Relaxed structures from a DFT study of Ti on B's site at the coherent twin boundary on (111) in BN (F-43m)

They can include metastable forms and reference structures, such as a clean host or a free molecule. Learned potentials proposed many of the starting structures, and made any amorphous part.

A guest at one site (B191N192Ti, charge +1), relaxed in r2SCAN:
384
Lattice="7.6573 -4.4209 0 0 8.8419 0 0 0 33.382" pbc="T T T"
N 6.347 -2.203 1.548
N 2.552 -0.224 1.464
N 0.004 0.002 1.546
N 5.101 0.002 1.546
N 7.633 0.026 1.548
N 6.415 2.218 1.548
N 1.082 2.322 1.464
N 4.023 2.322 1.464
N 2.552 4.417 1.546
N 5.129 4.446 1.548
N 1.266 6.598 1.548
N 3.839 6.598 1.548
B 5.105 -2.947 2.075
B 7.591 -2.939 2.069
B 3.854 -0.799 2.069
B 6.373 -0.732 2.077
Ti 2.552 1.473 2.089
B 5.171 1.482 2.069
B 1.235 3.737 2.069
B 3.87 3.737 2.069
B 6.39 3.689 2.077
B 0 5.894 2.075
B 2.552 5.885 2.077
B 1.251 8.043 2.069
N 5.105 -2.947 3.645
N 7.656 -2.945 3.645
N 3.828 -0.74 3.645
N 6.38 -0.736 3.643
N 5.107 1.476 3.645
N 1.273 3.684 3.645
N 3.832 3.684 3.645
N 6.382 3.685 3.643
N 0 5.894 3.645
N 2.552 5.893 3.643
N 1.277 8.102 3.645
N 2.552 1.473 3.896
B 5.11 -1.478 4.178
B 7.653 -1.471 4.177
B 1.246 0.719 4.239
B 3.859 0.719 4.239
B 6.387 0.734 4.178
B 5.109 2.95 4.177
B 7.652 2.943 4.178
B 2.552 2.983 4.239
B 1.275 5.164 4.178
B 3.83 5.164 4.178
B 6.375 5.155 4.178
B 2.552 7.363 4.177
N 2.552 -1.474 5.733
N 5.108 -1.475 5.733
N 6.384 0.735 5.733
N 0 2.947 5.733
N 5.105 2.947 5.733
N 7.654 2.946 5.733
N 1.277 5.161 5.733
N 3.828 5.161 5.733
N 6.379 5.156 5.733
N 1.256 0.725 5.769
N 3.849 0.725 5.769
N 2.552 2.971 5.769
B 3.831 -2.21 6.263
B 6.381 -2.213 6.263
B 2.552 -0.008 6.28
B 5.117 -0.007 6.28
B 1.269 2.214 6.28
B 3.836 2.214 6.28
B 6.381 2.208 6.263
B 0.002 4.422 6.263
B 2.552 4.435 6.28
B 5.103 4.422 6.263
B 7.645 4.414 6.28
B 1.274 6.632 6.263
N 3.829 -2.209 7.815
N 6.382 -2.212 7.815
N 2.552 -0.002 7.823
N 5.111 -0.004 7.824
N 1.274 2.211 7.823
N 3.831 2.211 7.823
N 6.38 2.209 7.815
N 0.001 4.421 7.815
N 2.552 4.428 7.824
N 5.104 4.421 7.815
N 7.651 4.417 7.824
N 1.276 6.632 7.815
B 5.105 -2.947 8.348
B 0 5.894 8.348
B 7.654 -2.949 8.353
B 3.831 -0.739 8.353
B 6.384 -0.739 8.352
B 2.552 1.473 8.353
B 5.108 1.472 8.353
B 1.276 3.687 8.353
B 3.829 3.687 8.353
B 6.378 3.682 8.352
B 2.552 5.898 8.352
B 1.274 8.103 8.353
N 5.105 -2.947 9.913
N 3.829 -0.737 9.915
N 6.383 -0.738 9.915
N -0.001 1.473 9.915
N 2.552 1.473 9.914
N 5.106 1.473 9.915
N 1.276 3.685 9.915
N 3.829 3.685 9.915
N 6.379 3.683 9.915
N 0 5.894 9.913
N 2.552 5.896 9.915
N 1.275 8.104 9.915
B 3.829 -2.21 10.443
B 6.381 -2.211 10.443
B 2.552 -0.001 10.443
B 5.106 -0.001 10.443
B 1.276 2.21 10.443
B 3.829 2.211 10.443
B 6.381 2.21 10.443
B 0 4.421 10.443
B 2.552 4.422 10.443
B 5.105 4.421 10.443
B 7.656 4.42 10.443
B 1.276 6.631 10.443
N 3.829 -2.211 11.995
N 6.381 -2.211 11.995
N 0 0 11.995
N 2.552 0 11.995
N 5.105 0 11.995
N 1.276 2.21 11.995
N 3.829 2.21 11.995
N 6.381 2.21 11.995
N 0 4.421 11.995
N 2.552 4.421 11.995
N 5.105 4.421 11.995
N 1.276 6.631 11.995
B 6.381 -3.684 12.519
B 2.552 -1.474 12.519
B 5.105 -1.474 12.519
B 1.276 0.737 12.519
B 3.829 0.737 12.519
B 6.381 0.737 12.519
B 0 2.947 12.519
B 2.552 2.947 12.519
B 5.105 2.947 12.519
B 1.276 5.158 12.519
B 3.829 5.158 12.519
B 0 7.368 12.519
N 6.381 -3.684 14.074
N 2.552 -1.474 14.074
N 5.105 -1.474 14.074
N 1.276 0.737 14.074
N 3.829 0.737 14.074
N 6.381 0.737 14.074
N 0 2.947 14.074
N 2.552 2.947 14.074
N 5.105 2.947 14.074
N 1.276 5.158 14.074
N 3.829 5.158 14.074
N 0 7.368 14.074
B 5.105 -2.947 14.597
B 1.276 -0.737 14.596
B 3.829 -0.737 14.596
B 6.381 -0.737 14.596
B 0 1.473 14.596
B 2.552 1.473 14.596
B 5.105 1.473 14.596
B 1.276 3.684 14.596
B 3.829 3.684 14.596
B 6.381 3.684 14.596
B 0 5.894 14.597
B 2.552 5.894 14.596
N 5.105 -2.947 16.153
N 1.276 -0.737 16.153
N 3.829 -0.737 16.153
N 6.381 -0.737 16.153
N 0 1.473 16.153
N 2.552 1.473 16.153
N 5.105 1.473 16.153
N 1.276 3.684 16.153
N 3.829 3.684 16.153
N 6.381 3.684 16.153
N 0 5.894 16.153
N 2.552 5.894 16.153
B 3.829 -2.211 16.674
B 6.381 -2.211 16.674
B 0 0 16.674
B 2.552 0 16.674
B 5.105 0 16.674
B 1.276 2.21 16.674
B 3.829 2.21 16.674
B 6.381 2.21 16.674
B 0 4.421 16.674
B 2.552 4.421 16.674
B 5.105 4.421 16.674
B 1.276 6.631 16.674
N 3.829 -2.211 18.233
N 6.381 -2.211 18.233
N 0 0 18.233
N 2.552 0 18.233
N 5.105 0 18.233
N 1.276 2.21 18.233
N 3.829 2.21 18.233
N 6.381 2.21 18.233
N 0 4.421 18.233
N 2.552 4.421 18.233
N 5.105 4.421 18.233
N 1.276 6.631 18.233
B 6.381 -3.684 18.752
B 2.552 -1.474 18.752
B 5.105 -1.474 18.752
B 1.276 0.737 18.752
B 3.829 0.737 18.752
B 6.381 0.737 18.752
B 0 2.947 18.752
B 2.552 2.947 18.752
B 5.105 2.947 18.752
B 1.276 5.158 18.752
B 3.829 5.158 18.752
B 0 7.368 18.752
N 6.381 -3.684 20.313
N 2.552 -1.474 20.313
N 5.105 -1.474 20.313
N 1.276 0.737 20.313
N 3.829 0.737 20.313
N 6.381 0.737 20.313
N 0 2.947 20.313
N 2.552 2.947 20.313
N 5.105 2.947 20.313
N 1.276 5.158 20.313
N 3.829 5.158 20.313
N 0 7.368 20.313
B 5.105 -2.948 20.831
B 1.276 -0.737 20.831
B 3.829 -0.737 20.831
B 6.381 -0.737 20.831
B 0 1.473 20.831
B 2.552 1.473 20.831
B 5.105 1.473 20.831
B 1.276 3.684 20.831
B 3.829 3.684 20.831
B 6.381 3.684 20.831
B 0 5.894 20.831
B 2.552 5.894 20.831
N 5.105 -2.948 22.394
N 1.276 -0.737 22.394
N 3.829 -0.737 22.394
N 6.381 -0.737 22.394
N 0 1.473 22.394
N 2.552 1.473 22.394
N 5.105 1.473 22.394
N 1.276 3.684 22.394
N 3.829 3.684 22.394
N 6.381 3.684 22.394
N 0 5.894 22.394
N 2.552 5.894 22.394
B 3.829 -2.211 22.91
B 6.381 -2.211 22.91
B 0 0 22.91
B 2.552 0 22.91
B 5.105 0 22.91
B 1.276 2.21 22.91
B 3.829 2.21 22.91
B 6.381 2.21 22.91
B 0 4.421 22.91
B 2.552 4.421 22.91
B 5.105 4.421 22.91
B 1.276 6.631 22.91
N 3.829 -2.211 24.475
N 6.381 -2.211 24.475
N 0 0 24.475
N 2.552 0 24.475
N 5.105 0 24.475
N 1.276 2.21 24.475
N 3.829 2.21 24.475
N 6.381 2.21 24.475
N 0 4.421 24.475
N 2.552 4.421 24.475
N 5.105 4.421 24.475
N 1.276 6.631 24.475
B 6.381 -3.684 24.993
B 2.552 -1.474 24.994
B 5.105 -1.474 24.993
B 1.276 0.737 24.993
B 3.829 0.737 24.993
B 6.381 0.737 24.993
B 0 2.947 24.994
B 2.552 2.947 24.993
B 5.105 2.947 24.994
B 1.276 5.158 24.993
B 3.829 5.158 24.993
B 0 7.368 24.993
N 6.381 -3.684 26.574
N 2.552 -1.474 26.575
N 5.105 -1.474 26.574
N 1.276 0.737 26.574
N 3.828 0.737 26.574
N 6.381 0.737 26.574
N 0 2.947 26.575
N 2.552 2.947 26.574
N 5.105 2.947 26.575
N 1.276 5.157 26.574
N 3.829 5.157 26.574
N 0 7.368 26.574
B 3.829 -2.211 27.089
B 6.381 -2.211 27.089
B 0.001 0 27.088
B 2.552 0 27.089
B 5.104 0 27.088
B 1.276 2.21 27.089
B 3.829 2.21 27.089
B 6.381 2.21 27.089
B 0 4.421 27.089
B 2.552 4.42 27.088
B 5.105 4.421 27.089
B 1.276 6.631 27.089
N 3.829 -2.211 28.659
N 6.381 -2.21 28.659
N 0.001 0 28.657
N 2.552 0 28.659
N 5.104 0 28.657
N 1.276 2.21 28.659
N 3.829 2.21 28.659
N 6.382 2.211 28.659
N -0.001 4.421 28.659
N 2.552 4.419 28.657
N 5.105 4.421 28.659
N 1.276 6.631 28.659
B 5.105 -2.947 29.171
B 1.276 -0.737 29.169
B 3.829 -0.737 29.169
B 6.378 -0.735 29.168
B 0 1.474 29.169
B 2.552 1.473 29.169
B 5.105 1.474 29.169
B 1.276 3.684 29.169
B 3.829 3.684 29.169
B 6.384 3.686 29.168
B 0 5.894 29.171
B 2.552 5.891 29.168
N 5.105 -2.947 30.746
N 3.828 -0.738 30.742
N 6.375 -0.733 30.738
N -0.001 1.475 30.742
N 2.552 1.473 30.745
N 5.106 1.475 30.742
N 1.275 3.684 30.742
N 3.83 3.684 30.742
N 6.387 3.688 30.738
N 0 5.894 30.746
N 2.552 5.887 30.738
N 1.277 8.104 30.742
B 7.646 -1.467 31.242
B 1.275 0.736 31.25
B 3.83 0.736 31.25
B 2.552 2.949 31.25
B 5.116 2.954 31.242
B 2.552 7.355 31.242
B 6.383 -3.682 31.255
B 5.102 -1.473 31.255
B 6.379 0.739 31.255
B 1.275 5.155 31.255
B 3.83 5.155 31.255
B 0.003 7.369 31.255
N 6.384 -3.679 32.834
N 5.099 -1.473 32.834
N 7.634 -1.461 32.804
N 1.274 0.735 32.833
N 3.831 0.735 32.833
N 6.378 0.742 32.834
N 2.552 2.95 32.833
N 5.128 2.96 32.804
N 1.274 5.152 32.834
N 3.831 5.152 32.834
N 2.552 7.342 32.804
N 0.006 7.368 32.834
B 6.368 -2.206 33.346
B 2.552 -0.046 33.301
B 7.647 0.009 33.346
B 1.236 2.233 33.301
B 3.869 2.233 33.301
B 6.394 2.215 33.346
B 5.115 4.43 33.346
B 1.274 6.618 33.346
B 3.831 6.618 33.346
B 5.107 -0.001 33.35
B 2.552 4.423 33.35
B 7.656 4.42 33.35

A guest at one site (B191N192Ti, charge +1), relaxed in r2SCAN:
384
Lattice="7.6573 -4.4209 0 0 8.8419 0 0 0 33.382" pbc="T T T"
Ti 0 0 0.005
N 3.828 -2.209 1.558
N 6.379 -2.21 1.56
N 2.554 0.003 1.56
N 5.105 0 1.561
N 1.279 2.211 1.56
N 3.83 2.212 1.558
N 6.382 2.208 1.56
N 0 4.42 1.558
N 2.553 4.421 1.561
N 5.103 4.424 1.56
N 1.275 6.629 1.56
N 0 0 1.812
B 5.101 -2.944 2.093
B 3.835 -0.739 2.093
B 6.38 -0.73 2.093
B 2.557 1.477 2.093
B 5.1 1.47 2.093
B 1.277 3.691 2.093
B 3.823 3.682 2.093
B 0 5.89 2.093
B 2.558 5.891 2.093
B 1.307 -0.754 2.154
B 0 1.509 2.154
B 6.351 3.667 2.154
N 5.105 -2.947 3.648
N 3.832 -0.738 3.649
N 6.382 -0.733 3.649
N 2.552 1.474 3.648
N 5.102 1.473 3.649
N 1.276 3.688 3.649
N 3.826 3.683 3.649
N 0 5.895 3.648
N 2.556 5.894 3.649
N 1.297 -0.748 3.685
N 0 1.497 3.685
N 6.361 3.673 3.685
B 6.374 -3.68 4.196
B 2.565 -1.48 4.196
B 5.107 -1.472 4.179
B 1.284 0.741 4.196
B 3.829 0.735 4.179
B 6.379 0.738 4.179
B 2.551 2.949 4.179
B 5.093 2.941 4.196
B 0 2.962 4.196
B 1.278 5.159 4.179
B 3.829 5.156 4.179
B 0 7.36 4.196
N 6.379 -3.683 5.739
N 2.559 -1.477 5.741
N 5.106 -1.473 5.731
N 1.278 0.738 5.739
N 3.828 0.736 5.731
N 6.381 0.738 5.731
N 2.551 2.948 5.731
N 5.099 2.944 5.741
N 0 2.955 5.741
N 1.277 5.159 5.731
N 3.83 5.157 5.731
N 0 7.366 5.739
B 3.832 -2.212 6.264
B 6.381 -2.207 6.264
B 0 0 6.264
B 2.556 -0.001 6.264
B 5.105 0 6.259
B 1.277 2.214 6.264
B 3.826 2.209 6.264
B 6.379 2.209 6.264
B 0 4.425 6.264
B 2.553 4.421 6.259
B 5.102 4.42 6.264
B 1.279 6.63 6.264
N 3.831 -2.211 7.813
N 6.381 -2.209 7.814
N 0 0 7.813
N 2.553 0 7.814
N 5.105 0 7.811
N 1.277 2.212 7.814
N 3.827 2.21 7.813
N 6.381 2.21 7.814
N 0 4.424 7.813
N 2.553 4.421 7.811
N 5.104 4.421 7.814
N 1.277 6.631 7.814
B 5.105 -2.947 8.344
B 1.277 -0.737 8.344
B 3.83 -0.737 8.343
B 6.381 -0.735 8.343
B 0 1.475 8.344
B 2.552 1.474 8.344
B 5.104 1.474 8.343
B 1.276 3.686 8.343
B 3.828 3.684 8.343
B 6.381 3.684 8.344
B 0 5.895 8.344
B 2.554 5.894 8.343
N 5.105 -2.947 9.909
N 1.277 -0.736 9.908
N 3.829 -0.737 9.908
N 6.381 -0.736 9.908
N 0 1.474 9.908
N 2.552 1.474 9.909
N 5.105 1.474 9.908
N 1.276 3.685 9.908
N 3.829 3.684 9.908
N 6.381 3.684 9.908
N 0 5.895 9.909
N 2.553 5.895 9.908
B 3.829 -2.21 10.436
B 6.381 -2.21 10.436
B 0 0 10.436
B 2.553 0 10.436
B 5.105 0 10.436
B 1.276 2.211 10.436
B 3.829 2.211 10.436
B 6.381 2.211 10.436
B 0 4.422 10.436
B 2.553 4.421 10.436
B 5.105 4.421 10.436
B 1.277 6.632 10.436
N 3.829 -2.21 11.989
N 6.381 -2.21 11.989
N 0 0 11.989
N 2.553 0 11.989
N 5.105 0 11.989
N 1.276 2.211 11.989
N 3.829 2.211 11.989
N 6.381 2.211 11.989
N 0 4.421 11.989
N 2.553 4.421 11.989
N 5.105 4.421 11.989
N 1.277 6.632 11.989
B 6.381 -3.684 12.512
B 2.553 -1.473 12.512
B 5.105 -1.473 12.512
B 1.276 0.737 12.512
B 3.829 0.737 12.512
B 6.381 0.737 12.512
B 0 2.948 12.512
B 2.553 2.948 12.512
B 5.105 2.948 12.512
B 1.276 5.158 12.512
B 3.829 5.158 12.512
B 0 7.369 12.512
N 6.381 -3.684 14.069
N 2.553 -1.473 14.069
N 5.105 -1.473 14.069
N 1.276 0.737 14.069
N 3.829 0.737 14.069
N 6.381 0.737 14.069
N 0 2.948 14.069
N 2.553 2.948 14.069
N 5.105 2.948 14.069
N 1.276 5.158 14.069
N 3.829 5.158 14.069
N 0 7.369 14.069
B 5.105 -2.947 14.59
B 1.276 -0.736 14.59
B 3.829 -0.736 14.59
B 6.381 -0.736 14.59
B 0 1.474 14.59
B 2.553 1.474 14.59
B 5.105 1.474 14.59
B 1.276 3.685 14.59
B 3.829 3.685 14.59
B 6.381 3.685 14.59
B 0 5.895 14.59
B 2.553 5.895 14.59
N 5.105 -2.947 16.149
N 1.276 -0.736 16.149
N 3.829 -0.736 16.149
N 6.381 -0.736 16.149
N 0 1.474 16.149
N 2.553 1.474 16.149
N 5.105 1.474 16.149
N 1.276 3.685 16.149
N 3.829 3.685 16.149
N 6.381 3.685 16.149
N 0 5.895 16.149
N 2.553 5.895 16.149
B 3.829 -2.21 16.668
B 6.381 -2.21 16.668
B 0 0 16.668
B 2.553 0 16.668
B 5.105 0 16.668
B 1.276 2.211 16.668
B 3.829 2.211 16.668
B 6.381 2.211 16.668
B 0 4.421 16.668
B 2.553 4.421 16.668
B 5.105 4.421 16.668
B 1.276 6.632 16.668
N 3.829 -2.21 18.229
N 6.381 -2.21 18.229
N 0 0 18.229
N 2.553 0 18.229
N 5.105 0 18.229
N 1.276 2.211 18.229
N 3.829 2.211 18.229
N 6.381 2.211 18.229
N 0 4.421 18.229
N 2.553 4.421 18.229
N 5.105 4.421 18.229
N 1.276 6.632 18.229
B 6.381 -3.684 18.747
B 2.553 -1.473 18.747
B 5.105 -1.473 18.747
B 1.276 0.737 18.747
B 3.829 0.737 18.747
B 6.381 0.737 18.747
B 0 2.948 18.747
B 2.553 2.948 18.747
B 5.105 2.948 18.747
B 1.276 5.158 18.747
B 3.829 5.158 18.747
B 0 7.369 18.747
N 6.381 -3.684 20.31
N 2.553 -1.473 20.31
N 5.105 -1.473 20.31
N 1.276 0.737 20.31
N 3.829 0.737 20.31
N 6.381 0.737 20.31
N 0 2.948 20.31
N 2.553 2.948 20.31
N 5.105 2.948 20.31
N 1.276 5.158 20.31
N 3.829 5.158 20.31
N 0 7.369 20.31
B 5.105 -2.947 20.826
B 1.276 -0.736 20.826
B 3.829 -0.736 20.826
B 6.381 -0.736 20.826
B 0 1.474 20.826
B 2.553 1.474 20.826
B 5.105 1.474 20.826
B 1.276 3.685 20.826
B 3.829 3.685 20.826
B 6.381 3.685 20.826
B 0 5.895 20.826
B 2.553 5.895 20.826
N 5.105 -2.947 22.391
N 1.276 -0.736 22.392
N 3.829 -0.736 22.392
N 6.381 -0.736 22.392
N 0 1.474 22.392
N 2.553 1.474 22.391
N 5.105 1.474 22.392
N 1.276 3.684 22.392
N 3.829 3.685 22.392
N 6.381 3.685 22.392
N 0 5.895 22.391
N 2.553 5.895 22.392
B 3.829 -2.21 22.905
B 6.381 -2.21 22.905
B 0 0 22.905
B 2.553 0.001 22.905
B 5.105 0 22.905
B 1.277 2.211 22.905
B 3.829 2.211 22.905
B 6.381 2.211 22.905
B 0 4.421 22.905
B 2.553 4.421 22.905
B 5.105 4.421 22.905
B 1.276 6.632 22.905
N 3.829 -2.21 24.473
N 6.381 -2.21 24.473
N 0 0 24.473
N 2.553 0.001 24.473
N 5.105 0 24.473
N 1.277 2.211 24.473
N 3.829 2.211 24.473
N 6.382 2.211 24.473
N 0 4.421 24.473
N 2.553 4.421 24.473
N 5.105 4.422 24.473
N 1.276 6.632 24.473
B 6.381 -3.684 24.989
B 2.552 -1.473 24.989
B 5.105 -1.473 24.99
B 1.277 0.737 24.989
B 3.829 0.737 24.99
B 6.381 0.737 24.99
B 0 2.947 24.989
B 2.553 2.948 24.99
B 5.106 2.948 24.989
B 1.277 5.158 24.99
B 3.829 5.158 24.99
B 0 7.369 24.989
N 6.381 -3.684 26.573
N 2.552 -1.473 26.571
N 5.105 -1.473 26.573
N 1.276 0.737 26.573
N 3.829 0.738 26.573
N 6.381 0.736 26.573
N 0 2.946 26.571
N 2.553 2.948 26.573
N 5.106 2.948 26.571
N 1.276 5.157 26.573
N 3.828 5.158 26.573
N 0 7.369 26.573
B 3.826 -2.208 27.085
B 6.381 -2.21 27.085
B 0 0 27.086
B 2.553 0 27.085
B 5.105 0 27.088
B 1.277 2.211 27.085
B 3.832 2.213 27.085
B 6.381 2.211 27.085
B 0 4.418 27.085
B 2.553 4.421 27.088
B 5.105 4.421 27.085
B 1.277 6.631 27.085
N 3.823 -2.207 28.654
N 6.38 -2.21 28.657
N 0 0 28.661
N 2.553 0.002 28.657
N 5.105 0 28.662
N 1.278 2.211 28.657
N 3.835 2.214 28.654
N 6.382 2.21 28.657
N 0 4.414 28.654
N 2.553 4.421 28.662
N 5.104 4.423 28.657
N 1.276 6.63 28.657
B 5.094 -2.94 29.158
B 1.278 -0.737 29.165
B 3.827 -0.734 29.171
B 6.38 -0.739 29.171
B 0 1.476 29.165
B 2.564 1.48 29.158
B 5.108 1.475 29.171
B 1.277 3.682 29.171
B 3.831 3.687 29.171
B 6.38 3.684 29.165
B 0 5.882 29.158
B 2.55 5.895 29.171
N 5.082 -2.934 30.719
N 1.279 -0.738 30.749
N 3.826 -0.732 30.749
N 6.379 -0.742 30.749
N 0 1.477 30.749
N 2.576 1.487 30.719
N 5.111 1.474 30.749
N 1.279 3.679 30.749
N 3.832 3.689 30.749
N 6.379 3.683 30.749
N 0 5.869 30.719
N 2.547 5.895 30.749
B 6.342 -3.661 31.216
B 1.316 0.76 31.216
B 0 7.323 31.216
B 2.555 -1.474 31.266
B 5.095 -1.464 31.261
B 3.842 0.742 31.261
B 6.379 0.724 31.261
B 0 2.95 31.266
B 5.103 2.947 31.266
B 2.563 2.957 31.261
B 1.279 5.145 31.261
B 3.816 5.163 31.261
N 6.187 -3.572 32.762
N 2.549 -1.471 32.844
N 5.081 -1.448 32.846
N 3.863 0.745 32.846
N 6.371 0.703 32.846
N 1.471 0.849 32.762
N 0 2.943 32.844
N 5.109 2.95 32.844
N 2.577 2.973 32.846
N 1.287 5.124 32.846
N 3.795 5.166 32.846
N 0 7.144 32.762
B 3.821 -2.205 33.375
B 6.34 -2.157 33.366
B 2.619 0.009 33.366
B 5.105 0 33.373
B 6.356 2.149 33.366
B 3.837 2.216 33.375
B 1.317 2.264 33.366
B 0 4.412 33.375
B 2.553 4.421 33.373
B 5.039 4.43 33.366
B 1.302 6.57 33.366
